Relaxed structures from a DFT study of the aqueous oxidation of the Ge-H bond of Ge(GeH3)2F-H (a cluster model of germanium) by peracetic acid; 3 further explicit waters

They can include metastable forms and fragments. Learned potentials proposed many of the starting structures.

The reactants' complex (2 C, 1 F, 3 Ge, 17 H and 6 O atoms, singlet), relaxed in B3LYP-D4 in a continuum of water:
29
pbc="F F F"
F -2.351 0.448 1.794
Ge -0.731 0.49 2.674
Ge 0.002 2.806 2.398
Ge 0.545 -1.35 1.698
H -1.19 0.175 4.117
O -0.853 0.756 -2.329
O 0.046 1.406 -1.427
C 1.309 0.938 -1.503
C 2.199 1.676 -0.551
O 1.648 0.03 -2.236
O -2.469 -0.527 -0.773
O 0.392 -2.413 -2.879
O -1.514 -3.072 -1.015
H 1.514 2.893 2.665
H -0.306 3.272 0.967
H -0.75 3.697 3.404
H 1.921 -1.391 2.388
H -0.2 -2.674 1.958
H 0.725 -1.158 0.189
H -0.022 -2.355 -3.754
H 1.874 2.715 -0.416
H 2.142 1.168 0.426
H 3.233 1.63 -0.915
H -2.425 -0.215 0.154
H -2.149 -1.465 -0.765
H 0.732 -1.51 -2.702
H -1.477 0.265 -1.684
H -0.799 -2.874 -1.669
H -1.049 -3.36 -0.214

The products' complex (2 C, 1 F, 3 Ge, 17 H and 6 O atoms, singlet), relaxed in B3LYP-D4 in a continuum of water:
29
pbc="F F F"
F -0.105 2.261 0.814
Ge -0.225 1.655 -0.919
Ge -2.606 1.213 -1.264
Ge 1.255 3.174 -2.143
H -0.307 -1.271 -0.622
O 0.544 0.023 -0.768
O -0.91 -2.091 -0.688
C -1.456 -2.433 0.462
C -2.405 -3.592 0.356
O -1.219 -1.85 1.519
O 3.183 0.146 -0.345
O 0.315 0.188 2.617
O 3.009 -0.123 2.357
H -3.109 0.374 -0.078
H -2.765 0.44 -2.583
H -3.354 2.553 -1.335
H 0.732 4.61 -1.984
H 1.256 2.763 -3.624
H 2.668 3.043 -1.547
H 1.535 0.045 -0.644
H -3.271 -3.287 -0.254
H -1.917 -4.43 -0.164
H -2.746 -3.906 1.35
H 3.436 1.064 -0.53
H 3.198 0.065 0.645
H -0.179 -0.53 2.163
H 0.159 0.973 2.056
H 3.257 -1.008 2.665
H 2.025 -0.068 2.488

An intermediate (2 C, 1 F, 3 Ge, 17 H and 6 O atoms, singlet), relaxed in B3LYP-D4 in a continuum of water:
29
pbc="F F F"
F 2.695 0.502 0.678
Ge 1.672 -0.664 -0.433
Ge 0.036 -1.314 1.254
Ge 3.441 -2.219 -1.06
H 1.276 0.405 -1.463
O -0.501 3.452 0.676
O -1.602 2.691 1.179
C -2.015 1.725 0.331
C -3.222 1.023 0.871
O -1.468 1.494 -0.729
O -2.034 -0.79 -2.207
O 0.324 -2.128 -1.986
O 1.485 2.448 2.039
H 0.697 -2.334 2.203
H -0.381 -0.08 2.074
H -1.212 -1.954 0.624
H 3.562 -2.303 -2.594
H 4.788 -1.753 -0.471
H 3.111 -3.62 -0.511
H 0.279 3.064 1.2
H -4.084 1.301 0.242
H -3.064 -0.061 0.778
H -3.426 1.294 1.913
H -2.744 -1.274 -1.759
H -1.903 0.023 -1.668
H 0.724 -2.118 -2.869
H -0.55 -1.67 -2.095
H 1.959 1.741 1.54
H 2.156 3.118 2.241
